Relaxed structures from a DFT study of B on C's site at the Si core of the basal 30° Shockley partial in SiC (P63mc)

They can include metastable forms and reference structures, such as a clean host or a free molecule. Learned potentials proposed many of the starting structures, and made any amorphous part.

The defect in the dipole's cell (BC447Si448, charge -1), relaxed in r2SCAN:
896
Lattice="19.1785 -20.1684 -0.681 18.2296 20.1684 0.7312 0 0 12.3107" pbc="T T T"
Si 11.869 0.264 0.047
Si 20.818 -2.199 0.134
C 15.395 -0.33 0.088
C 17.273 -17.957 0.191
Si 20.835 -17.332 0.195
C 20.89 -15.442 0.249
C 20.897 -5.354 0.242
Si 19.105 -4.728 0.23
C 19.051 -2.833 0.159
C 24.429 -2.805 0.186
Si 15.492 -2.219 0.194
Si 26.205 -2.14 0.196
C 15.558 -15.433 0.285
Si 19.114 -14.809 0.259
C 19.143 -12.913 0.29
C 24.502 -12.927 0.314
Si 15.581 -12.289 0.325
Si 20.925 -12.29 0.291
C 15.595 -10.402 0.325
C 20.933 -10.398 0.303
Si 17.369 -9.772 0.302
Si 22.714 -9.763 0.323
C 17.364 -7.878 0.285
C 22.707 -7.862 0.317
Si 15.583 -7.26 0.299
Si 20.919 -7.244 0.284
C 15.563 -5.373 0.272
Si 13.782 -4.756 0.312
Si 24.472 -4.698 0.279
C 13.742 -2.862 0.276
Si 10.25 -2.319 0.337
C 13.805 -12.899 0.364
C 10.257 -10.396 0.427
C 26.288 -10.404 0.384
Si 12.034 -9.778 0.376
C 12.033 -7.891 0.356
Si 10.253 -7.287 0.417
Si 26.285 -7.212 0.392
C 10.249 -5.412 0.421
C 26.28 -5.302 0.359
Si 28.071 -9.768 0.451
C 28.067 -7.857 0.477
Si 8.479 -4.786 0.496
Si 29.895 -4.7 0.544
C 8.486 -2.906 0.535
C 31.673 -5.353 0.597
C 29.941 -2.806 0.604
Si 8.667 0.247 0.592
C 3.219 -2.844 0.666
Si 4.997 -2.222 0.65
Si 31.756 -2.195 0.69
C 5.074 -0.327 0.748
C 31.888 -0.308 0.836
Si 3.325 0.312 0.777
Si 35.421 0.322 0.837
Si 30.151 0.339 0.91
C 3.426 2.202 0.873
Si 7.051 2.787 0.938
C 8.848 2.114 0.989
C 30.217 2.215 1.023
Si 33.739 2.847 0.961
C 7.091 4.685 0.996
Si 5.304 5.338 0.964
Si 7.112 7.86 1.04
Si 28.484 2.962 1.143
Si 10.698 5.296 1.122
Si 32.012 5.373 1.069
C 10.69 7.211 1.124
B 28.492 4.842 1.16
Si 26.687 5.425 1.244
C 26.686 7.32 1.233
Si 12.472 7.852 1.206
Si 28.489 7.878 1.172
C 12.464 9.752 1.216
Si 24.927 10.399 1.228
C 24.927 12.283 1.223
Si 12.472 12.922 1.248
C 24.998 2.25 1.315
C 12.497 4.683 1.259
C 23.174 4.754 1.323
Si 16.076 5.349 1.328
Si 21.402 5.372 1.343
C 16.051 7.246 1.284
C 21.38 7.265 1.31
Si 17.827 7.875 1.305
Si 23.154 7.895 1.285
C 17.817 9.765 1.293
C 23.148 9.777 1.266
Si 14.248 10.389 1.262
Si 19.597 10.398 1.292
C 14.253 12.289 1.282
C 19.602 12.292 1.3
Si 17.827 12.915 1.308
Si 23.158 12.908 1.27
C 17.852 14.804 1.339
C 23.173 14.792 1.301
Si 16.08 15.438 1.339
Si 21.409 15.431 1.337
Si 25.076 0.351 1.436
C 14.34 2.19 1.423
C 19.705 2.216 1.428
Si 12.524 2.785 1.354
Si 17.918 2.837 1.427
Si 23.227 2.866 1.372
C 17.862 4.726 1.359
C 16.132 17.333 1.4
Si 17.921 17.964 1.417
C 23.341 -0.299 1.526
Si 19.807 0.321 1.535
C 18.004 19.859 1.495
C 18.059 -0.321 1.575
Si 14.453 0.298 1.601
C 19.933 -17.959 1.72
Si 18.167 -17.328 1.739
C 16.394 -2.845 1.733
C 21.728 -2.824 1.696
Si 18.151 -2.21 1.686
Si 23.501 -2.181 1.69
C 12.663 -0.351 1.695
C 18.22 -15.439 1.793
Si 16.448 -14.806 1.824
Si 21.793 -14.815 1.797
C 21.82 -12.916 1.828
Si 18.251 -12.29 1.834
C 18.262 -10.401 1.84
Si 20.039 -9.768 1.838
C 14.697 -7.877 1.847
C 20.032 -7.872 1.825
Si 18.248 -7.253 1.816
C 18.226 -5.364 1.781
C 23.581 -5.338 1.82
Si 16.442 -4.739 1.793
Si 21.782 -4.718 1.776
C 27.206 -2.726 1.816
Si 12.829 -2.234 1.808
C 16.474 -12.912 1.854
Si 12.924 -12.271 1.918
Si 23.607 -12.294 1.85
C 12.933 -10.39 1.907
C 23.611 -10.397 1.869
Si 14.703 -9.769 1.866
Si 25.394 -9.76 1.914
C 25.388 -7.849 1.92
Si 12.913 -7.267 1.883
Si 23.597 -7.231 1.861
C 12.895 -5.378 1.867
Si 11.114 -4.759 1.944
Si 27.19 -4.655 1.904
Si 9.365 -9.778 1.973
C 9.362 -7.897 1.962
Si 7.589 -7.278 2.022
Si 28.965 -7.224 2.034
C 7.597 -5.4 2.045
C 11.067 -2.831 1.951
C 28.975 -5.321 2.051
Si 5.838 -4.751 2.105
Si 7.665 -2.26 2.117
Si 29.052 -2.159 2.144
Si 32.581 -4.723 2.161
C 5.875 -2.856 2.163
C 32.633 -2.829 2.229
Si 2.347 -2.209 2.216
C 7.826 -0.367 2.195
Si 34.431 -2.2 2.267
C 2.42 -0.314 2.293
Si 0.667 0.319 2.316
Si 6.025 0.287 2.277
Si 27.63 0.54 2.349
C 34.523 -0.307 2.365
Si 32.763 0.332 2.4
C 6.126 2.175 2.445
Si 4.344 2.82 2.429
C 29.275 -0.3 2.453
C 32.849 2.219 2.496
C 4.396 4.713 2.487
Si 9.781 2.727 2.62
Si 31.09 2.868 2.56
C 9.791 4.645 2.626
C 31.157 4.753 2.631
Si 8.001 5.309 2.559
C 8.008 7.221 2.585
C 27.612 2.34 2.718
Si 29.382 5.425 2.715
C 29.389 7.321 2.723
Si 9.792 7.849 2.653
C 9.787 9.754 2.68
Si 11.569 10.392 2.746
Si 25.856 2.92 2.825
C 25.798 4.79 2.814
Si 13.395 5.329 2.8
C 13.374 7.23 2.76
C 24.036 7.283 2.823
Si 15.154 7.865 2.811
Si 20.493 7.883 2.846
Si 25.815 7.907 2.775
C 15.143 9.758 2.807
C 20.484 9.771 2.83
C 25.811 9.785 2.763
Si 16.925 10.394 2.829
Si 22.263 10.402 2.81
C 11.569 12.299 2.772
C 16.931 12.29 2.842
C 22.266 12.291 2.811
Si 15.152 12.915 2.831
Si 20.495 12.914 2.839
C 11.607 2.135 2.896
C 22.354 2.229 2.931
C 15.189 4.713 2.868
C 20.522 4.736 2.895
Si 18.744 5.36 2.891
Si 24.046 5.395 2.852
C 18.718 7.255 2.851
C 15.178 14.806 2.862
C 20.516 14.802 2.87
Si 18.748 15.436 2.888
C 18.795 17.33 2.945
C 26.047 -0.261 2.992
Si 22.447 0.336 3.046
C 17.037 2.206 2.976
Si 15.239 2.824 2.95
Si 20.578 2.848 2.953
C 15.404 -0.334 3.132
C 20.698 -0.312 3.093
Si 17.15 0.311 3.089
C 19.05 -2.834 3.24
Si 20.815 -2.198 3.214
C 17.273 -17.957 3.269
Si 20.837 -17.333 3.271
C 20.891 -15.442 3.326
Si 19.115 -14.809 3.337
C 15.564 -5.374 3.347
C 20.896 -5.354 3.322
Si 19.105 -4.729 3.309
C 13.743 -2.866 3.333
C 24.445 -2.793 3.262
Si 15.492 -2.222 3.259
Si 26.233 -2.121 3.28
Si 11.792 0.254 3.295
C 15.568 -15.433 3.369
C 13.814 -12.901 3.444
C 19.144 -12.913 3.368
C 24.5 -12.924 3.391
Si 15.587 -12.288 3.401
Si 20.926 -12.29 3.368
C 15.596 -10.401 3.4
C 20.934 -10.398 3.38
Si 17.37 -9.772 3.379
Si 22.714 -9.764 3.401
C 12.034 -7.89 3.434
C 17.364 -7.878 3.361
C 22.706 -7.864 3.396
Si 15.583 -7.261 3.376
Si 20.918 -7.244 3.362
C 26.282 -5.302 3.435
Si 13.783 -4.758 3.384
Si 24.478 -4.691 3.356
C 10.254 -10.381 3.509
C 26.288 -10.404 3.462
Si 12.036 -9.774 3.451
Si 28.071 -9.768 3.528
Si 10.252 -7.288 3.485
Si 26.285 -7.211 3.469
C 10.248 -5.415 3.492
C 28.067 -7.857 3.554
Si 8.476 -4.791 3.584
Si 29.893 -4.7 3.627
C 8.474 -2.916 3.646
Si 10.229 -2.317 3.598
C 31.672 -5.353 3.675
C 3.22 -2.844 3.737
C 29.936 -2.806 3.695
Si 4.999 -2.222 3.719
Si 31.747 -2.185 3.774
C 5.083 -0.327 3.792
Si 3.329 0.312 3.834
Si 8.594 0.262 3.841
C 31.86 -0.293 3.932
Si 35.423 0.322 3.915
C 3.429 2.202 3.948
Si 30.099 0.358 4.002
Si 7.036 2.802 4.023
Si 33.741 2.848 4.037
Si 5.3 5.343 4.043
C 8.812 2.138 4.085
C 30.205 2.243 4.107
C 7.083 4.695 4.075
Si 32.031 5.374 4.149
Si 7.111 7.86 4.118
C 10.218 -0.506 4.16
Si 28.47 2.932 4.225
Si 10.7 5.296 4.197
C 10.69 7.211 4.2
C 12.502 4.688 4.33
C 28.487 4.804 4.273
Si 26.714 5.413 4.315
C 26.71 7.298 4.308
Si 12.472 7.852 4.283
Si 28.492 7.911 4.251
C 12.464 9.752 4.294
C 23.147 9.778 4.344
Si 14.248 10.389 4.339
Si 24.926 10.401 4.306
C 24.927 12.285 4.301
Si 12.472 12.923 4.326
Si 23.158 12.909 4.346
C 24.994 2.258 4.392
Si 12.537 2.795 4.426
Si 23.224 2.866 4.448
C 17.861 4.725 4.437
C 23.168 4.753 4.406
Si 16.075 5.348 4.406
Si 21.4 5.372 4.423
C 16.05 7.245 4.362
C 21.379 7.266 4.388
Si 17.827 7.875 4.382
Si 23.153 7.896 4.362
C 17.816 9.765 4.37
Si 19.596 10.398 4.37
C 14.253 12.29 4.36
C 19.602 12.292 4.378
Si 17.827 12.915 4.386
C 17.852 14.804 4.417
C 23.173 14.793 4.374
Si 16.081 15.438 4.416
Si 21.409 15.431 4.412
Si 25.113 0.369 4.497
C 14.357 2.191 4.495
C 19.702 2.215 4.507
Si 17.915 2.835 4.506
C 16.133 17.333 4.478
Si 17.922 17.964 4.495
C 23.361 -0.291 4.588
Si 19.797 0.32 4.615
C 18.005 19.859 4.574
C 18.041 -0.32 4.656
Si 14.537 0.297 4.663
C 19.936 -17.96 4.797
Si 18.169 -17.329 4.816
C 16.383 -2.842 4.812
C 21.733 -2.821 4.771
Si 18.143 -2.209 4.765
Si 23.505 -2.174 4.762
C 12.848 -0.366 4.751
C 18.224 -15.439 4.873
Si 16.453 -14.805 4.903
Si 21.791 -14.811 4.875
C 16.476 -12.91 4.933
C 21.819 -12.914 4.906
Si 18.253 -12.29 4.912
Si 23.607 -12.294 4.929
C 18.262 -10.401 4.917
C 23.611 -10.397 4.947
Si 14.707 -9.777 4.944
Si 20.039 -9.768 4.916
C 14.706 -7.892 4.924
C 20.03 -7.872 4.903
Si 18.246 -7.252 4.894
Si 23.598 -7.231 4.937
C 12.928 -5.417 4.945
C 18.223 -5.363 4.859
C 23.582 -5.337 4.894
Si 16.437 -4.737 4.871
Si 21.784 -4.716 4.852
C 27.197 -2.734 4.898
Si 12.874 -2.261 4.881
Si 12.925 -12.276 4.99
C 12.93 -10.394 4.984
Si 25.394 -9.76 4.991
C 9.363 -7.887 5.041
C 25.389 -7.849 4.998
Si 12.93 -7.287 4.961
Si 11.154 -4.838 5.018
Si 27.188 -4.657 4.982
C 11.168 -3.007 5.02
Si 9.365 -9.769 5.053
Si 7.587 -7.277 5.102
Si 28.965 -7.225 5.112
C 7.589 -5.403 5.126
C 28.973 -5.324 5.13
Si 5.828 -4.756 5.183
Si 32.582 -4.722 5.237
C 5.843 -2.869 5.243
Si 7.602 -2.251 5.199
Si 29.022 -2.145 5.222
C 32.637 -2.828 5.303
Si 2.354 -2.209 5.293
Si 34.433 -2.2 5.343
C 7.615 -0.357 5.295
C 2.439 -0.313 5.37
C 34.528 -0.306 5.44
Si 0.675 0.318 5.393
Si 5.929 0.303 5.368
C 29.161 -0.262 5.515
Si 32.772 0.334 5.469
C 6.102 2.188 5.525
Si 4.334 2.831 5.51
C 32.85 2.222 5.572
Si 31.095 2.868 5.637
C 4.39 4.72 5.565
Si 8.003 5.31 5.636
Si 9.8 2.74 5.687
C 9.797 4.652 5.702
C 31.132 4.755 5.693
C 8.008 7.221 5.663
Si 9.793 7.848 5.731
C 27.59 2.372 5.781
Si 29.37 5.42 5.769
C 13.373 7.228 5.839
C 29.379 7.3 5.781
C 9.787 9.754 5.757
C 25.814 9.781 5.837
Si 11.569 10.392 5.823
C 10.244 -0.515 5.9
Si 25.837 2.93 5.899
C 15.187 4.712 5.948
C 25.818 4.799 5.88
Si 13.392 5.325 5.881
Si 24.05 5.399 5.923
C 18.718 7.255 5.928
C 24.04 7.285 5.899
Si 15.153 7.865 5.889
Si 20.493 7.884 5.924
Si 25.82 7.902 5.852
C 15.142 9.758 5.884
C 20.484 9.771 5.908
Si 16.925 10.394 5.907
Si 22.262 10.402 5.887
C 11.569 12.299 5.85
C 16.931 12.29 5.92
C 22.267 12.293 5.889
Si 15.152 12.915 5.908
Si 20.495 12.915 5.917
C 15.178 14.806 5.94
C 20.517 14.803 5.948
C 25.946 -0.287 6.047
C 11.638 2.154 5.956
C 22.356 2.229 6.009
Si 15.235 2.823 6.031
Si 20.578 2.847 6.031
C 20.521 4.736 5.973
Si 18.743 5.36 5.968
Si 18.75 15.437 5.965
C 18.798 17.331 6.023
Si 22.457 0.336 6.114
Si 27.588 0.556 6.142
C 17.034 2.206 6.058
C 15.395 -0.33 6.243
C 20.706 -0.312 6.166
Si 11.869 0.265 6.202
Si 17.146 0.311 6.187
C 17.272 -17.957 6.346
C 19.051 -2.834 6.315
C 24.431 -2.801 6.341
Si 15.492 -2.219 6.349
Si 20.817 -2.199 6.289
Si 20.836 -17.332 6.35
C 15.559 -15.433 6.44
C 20.892 -15.442 6.404
Si 19.118 -14.809 6.415
C 19.145 -12.913 6.446
Si 20.927 -12.289 6.447
C 17.363 -7.878 6.44
Si 20.919 -7.244 6.439
C 15.563 -5.374 6.427
C 20.897 -5.354 6.398
Si 19.105 -4.728 6.385
Si 24.473 -4.696 6.434
C 13.742 -2.862 6.431
Si 26.208 -2.136 6.352
C 13.81 -12.901 6.519
C 24.503 -12.927 6.469
Si 15.586 -12.288 6.48
C 15.594 -10.402 6.48
C 20.934 -10.398 6.458
C 26.288 -10.404 6.54
Si 12.036 -9.775 6.531
Si 17.369 -9.772 6.457
Si 22.714 -9.763 6.479
C 12.033 -7.89 6.512
C 22.707 -7.862 6.473
Si 15.582 -7.261 6.454
Si 26.285 -7.211 6.548
C 26.28 -5.301 6.514
Si 13.782 -4.756 6.467
Si 10.25 -2.318 6.493
C 10.256 -10.387 6.582
Si 28.071 -9.768 6.606
C 28.066 -7.857 6.632
Si 10.252 -7.285 6.573
C 10.249 -5.411 6.577
Si 8.479 -4.784 6.651
Si 29.894 -4.697 6.699
C 8.486 -2.905 6.691
Si 8.667 0.247 6.747
C 31.672 -5.351 6.752
C 3.219 -2.844 6.821
C 29.939 -2.802 6.759
Si 4.997 -2.222 6.806
Si 31.752 -2.189 6.845
C 5.074 -0.327 6.904
Si 3.325 0.312 6.932
C 31.88 -0.296 6.991
Si 35.42 0.322 6.992
C 3.427 2.202 7.029
Si 30.141 0.348 7.065
C 8.848 2.114 7.145
Si 7.051 2.787 7.093
Si 33.739 2.847 7.116
Si 5.304 5.338 7.12
C 30.203 2.244 7.179
C 7.091 4.685 7.151
Si 32.02 5.375 7.224
Si 7.112 7.86 7.196
Si 28.478 2.976 7.297
C 28.492 4.83 7.318
Si 10.698 5.296 7.278
C 10.689 7.211 7.279
Si 28.489 7.905 7.328
C 12.496 4.683 7.414
Si 26.711 5.419 7.397
C 16.05 7.246 7.439
C 26.708 7.299 7.388
Si 12.472 7.853 7.361
Si 23.155 7.895 7.44
C 12.464 9.753 7.371
C 17.816 9.765 7.448
C 23.147 9.777 7.421
Si 14.248 10.39 7.417
Si 19.596 10.399 7.448
Si 24.926 10.398 7.383
C 14.252 12.29 7.437
C 24.927 12.282 7.379
Si 12.472 12.923 7.403
Si 23.158 12.908 7.425
C 24.996 2.252 7.472
Si 12.524 2.785 7.51
Si 23.223 2.865 7.528
C 17.86 4.726 7.514
C 23.177 4.753 7.479
Si 16.075 5.349 7.483
Si 21.402 5.372 7.499
C 21.381 7.265 7.465
Si 17.826 7.876 7.46
C 19.602 12.293 7.455
Si 17.827 12.915 7.464
C 17.852 14.805 7.495
C 23.173 14.792 7.456
Si 16.08 15.439 7.494
Si 21.409 15.431 7.492
Si 25.074 0.354 7.593
C 14.34 2.189 7.578
C 19.703 2.215 7.584
Si 17.917 2.837 7.583
C 16.132 17.334 7.555
Si 17.921 17.964 7.572
C 18.058 -0.322 7.731
C 23.341 -0.298 7.682
Si 19.807 0.321 7.691
C 18.003 19.859 7.65
Si 18.15 -2.21 7.842
Si 23.501 -2.18 7.845
C 12.663 -0.351 7.85
Si 14.452 0.298 7.756
C 19.933 -17.959 7.875
Si 18.168 -17.328 7.894
C 18.223 -15.439 7.947
C 18.226 -5.364 7.936
Si 16.441 -4.739 7.948
Si 21.782 -4.717 7.931
C 16.394 -2.846 7.888
C 21.729 -2.823 7.851
Si 16.452 -14.805 7.977
Si 21.794 -14.815 7.953
C 16.476 -12.911 8.009
C 21.821 -12.916 7.984
Si 18.253 -12.29 7.989
Si 23.607 -12.294 8.006
C 18.262 -10.401 7.995
C 23.611 -10.397 8.024
Si 14.702 -9.772 8.022
Si 20.039 -9.768 7.993
C 14.695 -7.879 8.002
C 20.032 -7.872 7.98
Si 12.913 -7.266 8.039
Si 18.248 -7.253 7.972
Si 23.598 -7.23 8.017
C 12.895 -5.378 8.022
C 23.581 -5.335 7.975
C 27.206 -2.723 7.972
Si 12.828 -2.234 7.963
Si 12.925 -12.276 8.069
C 12.929 -10.395 8.061
Si 9.363 -9.772 8.13
Si 25.394 -9.76 8.069
C 9.36 -7.894 8.116
C 25.388 -7.849 8.075
Si 11.114 -4.758 8.099
Si 27.191 -4.653 8.059
C 11.067 -2.831 8.106
Si 7.588 -7.276 8.177
Si 28.965 -7.224 8.189
C 7.597 -5.398 8.2
C 28.975 -5.32 8.206
Si 5.838 -4.75 8.26
Si 32.58 -4.721 8.315
C 5.875 -2.855 8.319
Si 7.665 -2.259 8.272
Si 29.052 -2.157 8.3
C 32.632 -2.825 8.383
Si 2.347 -2.209 8.371
Si 34.43 -2.2 8.422
C 7.826 -0.367 8.351
C 2.42 -0.314 8.448
Si 6.025 0.287 8.432
C 34.522 -0.306 8.52
Si 0.667 0.319 8.471
Si 27.635 0.553 8.503
C 29.274 -0.293 8.61
Si 32.761 0.332 8.557
C 6.126 2.175 8.6
Si 4.345 2.82 8.585
C 4.397 4.713 8.643
C 32.847 2.22 8.65
Si 31.091 2.865 8.722
Si 8.001 5.309 8.715
C 8.008 7.221 8.74
Si 9.781 2.727 8.775
C 9.791 4.645 8.781
C 31.131 4.753 8.766
Si 29.368 5.418 8.845
Si 9.792 7.849 8.808
C 9.787 9.754 8.835
C 27.62 2.368 8.859
C 13.374 7.23 8.916
C 29.379 7.299 8.855
Si 25.82 7.901 8.936
C 25.814 9.779 8.914
Si 11.569 10.392 8.901
C 11.569 12.299 8.927
Si 25.852 2.92 8.982
C 15.189 4.713 9.023
C 20.519 4.736 9.047
C 25.825 4.793 8.955
Si 13.394 5.329 8.955
Si 18.742 5.36 9.045
Si 24.053 5.396 9.002
C 18.718 7.255 9.005
C 24.041 7.283 8.977
Si 15.153 7.866 8.966
Si 20.492 7.884 9.001
C 15.143 9.758 8.962
C 20.483 9.771 8.985
Si 16.925 10.394 8.984
Si 22.262 10.402 8.965
C 16.931 12.291 8.998
C 22.266 12.291 8.966
Si 15.152 12.916 8.986
Si 20.495 12.914 8.994
C 15.177 14.807 9.017
C 20.516 14.802 9.025
Si 18.748 15.436 9.043
C 26.054 -0.249 9.145
C 11.607 2.135 9.052
C 17.036 2.206 9.131
C 22.352 2.229 9.085
Si 15.239 2.824 9.106
Si 20.576 2.848 9.108
C 18.795 17.33 9.101
C 20.698 -0.312 9.248
Si 17.15 0.31 9.245
Si 22.446 0.336 9.202
C 15.403 -0.334 9.287
C 17.273 -17.957 9.423
Si 20.837 -17.333 9.426
C 19.05 -2.834 9.395
C 24.448 -2.788 9.418
Si 15.492 -2.222 9.414
Si 20.815 -2.198 9.369
Si 26.237 -2.116 9.437
C 15.566 -15.434 9.511
C 20.891 -15.442 9.481
Si 19.115 -14.809 9.492
C 19.144 -12.913 9.523
C 24.501 -12.924 9.547
Si 20.926 -12.29 9.524
C 20.934 -10.398 9.535
Si 17.37 -9.772 9.534
C 17.364 -7.878 9.516
Si 15.583 -7.261 9.531
Si 20.918 -7.244 9.518
C 15.564 -5.374 9.501
C 20.896 -5.354 9.477
Si 13.783 -4.758 9.54
Si 19.105 -4.729 9.464
Si 24.479 -4.689 9.511
C 13.743 -2.866 9.488
Si 11.792 0.254 9.451
C 13.814 -12.901 9.593
Si 15.586 -12.288 9.555
C 15.595 -10.401 9.555
C 26.288 -10.404 9.617
Si 12.036 -9.774 9.608
Si 22.714 -9.764 9.557
C 12.034 -7.889 9.588
C 22.706 -7.863 9.551
Si 10.252 -7.288 9.641
Si 26.285 -7.211 9.624
C 10.248 -5.415 9.647
C 26.282 -5.301 9.59
C 10.254 -10.381 9.657
Si 28.071 -9.768 9.684
C 28.067 -7.857 9.709
Si 8.476 -4.791 9.74
C 31.672 -5.353 9.83
Si 29.893 -4.7 9.781
C 8.474 -2.916 9.801
C 29.936 -2.806 9.849
Si 10.229 -2.317 9.753
C 3.22 -2.844 9.893
Si 4.999 -2.222 9.875
Si 31.748 -2.185 9.93
C 5.083 -0.327 9.947
Si 3.329 0.312 9.989
Si 8.594 0.262 9.996
C 31.861 -0.294 10.088
Si 35.423 0.322 10.07
C 3.429 2.202 10.103
Si 30.1 0.356 10.163
C 8.812 2.138 10.241
Si 7.036 2.802 10.178
Si 33.741 2.847 10.193
C 7.083 4.695 10.231
Si 5.3 5.343 10.198
C 10.218 -0.506 10.315
C 30.206 2.241 10.264
Si 32.029 5.373 10.299
Si 7.111 7.86 10.273
Si 28.472 2.932 10.388
C 28.49 4.805 10.371
Si 10.7 5.296 10.352
C 10.69 7.211 10.356
Si 12.472 7.852 10.439
Si 28.492 7.911 10.404
C 12.464 9.752 10.449
C 24.994 2.26 10.545
C 12.502 4.688 10.485
C 23.167 4.754 10.549
Si 26.716 5.413 10.482
C 16.05 7.245 10.517
C 21.379 7.266 10.541
C 26.711 7.298 10.467
Si 17.827 7.875 10.538
Si 23.153 7.896 10.517
C 17.816 9.765 10.525
C 23.147 9.778 10.498
Si 14.248 10.389 10.495
Si 19.596 10.398 10.526
Si 24.926 10.401 10.459
C 14.253 12.29 10.515
C 19.602 12.292 10.533
C 24.927 12.285 10.454
Si 12.472 12.923 10.481
Si 17.827 12.915 10.542
Si 23.158 12.909 10.5
C 23.173 14.793 10.529
Si 12.537 2.795 10.581
Si 23.224 2.867 10.602
C 17.861 4.725 10.592
Si 16.075 5.348 10.561
Si 21.399 5.373 10.572
C 17.852 14.804 10.573
Si 16.081 15.438 10.572
Si 21.409 15.431 10.567
C 16.133 17.333 10.632
Si 17.922 17.964 10.65
C 23.361 -0.29 10.742
Si 25.113 0.371 10.653
C 14.357 2.191 10.65
C 19.702 2.215 10.663
Si 17.915 2.835 10.661
C 18.005 19.858 10.729
C 18.041 -0.32 10.811
Si 14.537 0.297 10.818
Si 19.797 0.32 10.77
C 21.733 -2.821 10.926
Si 18.143 -2.209 10.92
Si 23.506 -2.173 10.918
C 12.847 -0.366 10.906
C 19.936 -17.96 10.952
Si 18.168 -17.329 10.972
C 18.22 -15.439 11.026
Si 21.79 -14.811 11.031
Si 18.246 -7.252 11.05
C 18.223 -5.363 11.014
C 23.582 -5.337 11.049
Si 16.437 -4.737 11.026
Si 21.784 -4.716 11.007
C 16.383 -2.842 10.967
Si 12.874 -2.262 11.037
Si 16.447 -14.806 11.057
C 16.473 -12.911 11.087
C 21.819 -12.914 11.062
Si 12.925 -12.269 11.141
Si 18.251 -12.29 11.067
Si 23.606 -12.294 11.084
C 12.934 -10.388 11.138
C 18.261 -10.401 11.073
C 23.611 -10.397 11.102
Si 14.708 -9.775 11.1
Si 20.038 -9.768 11.071
Si 25.394 -9.76 11.147
C 14.708 -7.89 11.08
C 20.03 -7.872 11.058
Si 12.93 -7.287 11.117
Si 23.598 -7.231 11.092
C 12.928 -5.417 11.1
Si 27.188 -4.658 11.137
C 27.198 -2.735 11.053
Si 9.367 -9.774 11.21
C 9.364 -7.889 11.196
C 25.389 -7.849 11.153
Si 11.154 -4.838 11.173
C 11.168 -3.008 11.176
Si 7.588 -7.279 11.256
Si 28.965 -7.226 11.267
C 7.589 -5.404 11.281
C 28.973 -5.324 11.285
Si 5.828 -4.756 11.339
Si 32.583 -4.724 11.391
C 5.843 -2.869 11.398
Si 7.602 -2.252 11.354
Si 2.354 -2.209 11.449
Si 29.024 -2.148 11.379
C 32.638 -2.831 11.457
Si 34.433 -2.201 11.498
C 7.614 -0.358 11.451
C 2.439 -0.313 11.525
Si 0.675 0.318 11.548
Si 5.929 0.303 11.524
C 34.53 -0.308 11.594
Si 32.775 0.332 11.627
C 29.164 -0.27 11.672
C 6.102 2.188 11.68
C 32.853 2.219 11.727
Si 4.334 2.832 11.665
C 4.39 4.72 11.721
Si 9.8 2.74 11.842
Si 31.096 2.867 11.799
C 31.156 4.753 11.828
Si 8.003 5.31 11.792
C 8.008 7.221 11.818
C 27.585 2.345 11.923
C 9.797 4.652 11.858
Si 29.386 5.428 11.898
C 29.39 7.322 11.913
Si 9.793 7.848 11.886
C 9.787 9.754 11.912
C 25.791 4.799 12.02
Si 13.393 5.325 12.036
C 13.373 7.228 11.995
Si 15.153 7.865 12.044
Si 25.815 7.908 12.012
C 15.143 9.758 12.04
C 25.812 9.786 11.988
Si 11.569 10.392 11.979
Si 22.263 10.402 12.043
C 11.569 12.298 12.005
C 22.267 12.293 12.044
C 10.244 -0.515 12.055
C 11.638 2.154 12.111
Si 25.844 2.934 12.055
C 15.188 4.712 12.104
C 20.523 4.736 12.126
Si 18.744 5.36 12.123
Si 24.042 5.399 12.071
C 18.718 7.255 12.083
C 24.034 7.286 12.052
Si 20.493 7.884 12.079
C 20.484 9.771 12.063
Si 16.925 10.393 12.062
C 16.931 12.29 12.075
Si 15.153 12.914 12.064
Si 20.496 12.915 12.072
C 15.179 14.805 12.095
C 20.517 14.803 12.103
Si 18.75 15.436 12.121
C 25.941 -0.297 12.199
C 17.034 2.206 12.213
C 22.358 2.23 12.163
Si 15.236 2.823 12.186
Si 20.579 2.848 12.185
C 18.798 17.331 12.178
C 20.706 -0.311 12.321
Si 17.146 0.311 12.342
Si 22.458 0.337 12.27
Si 27.584 0.543 12.296
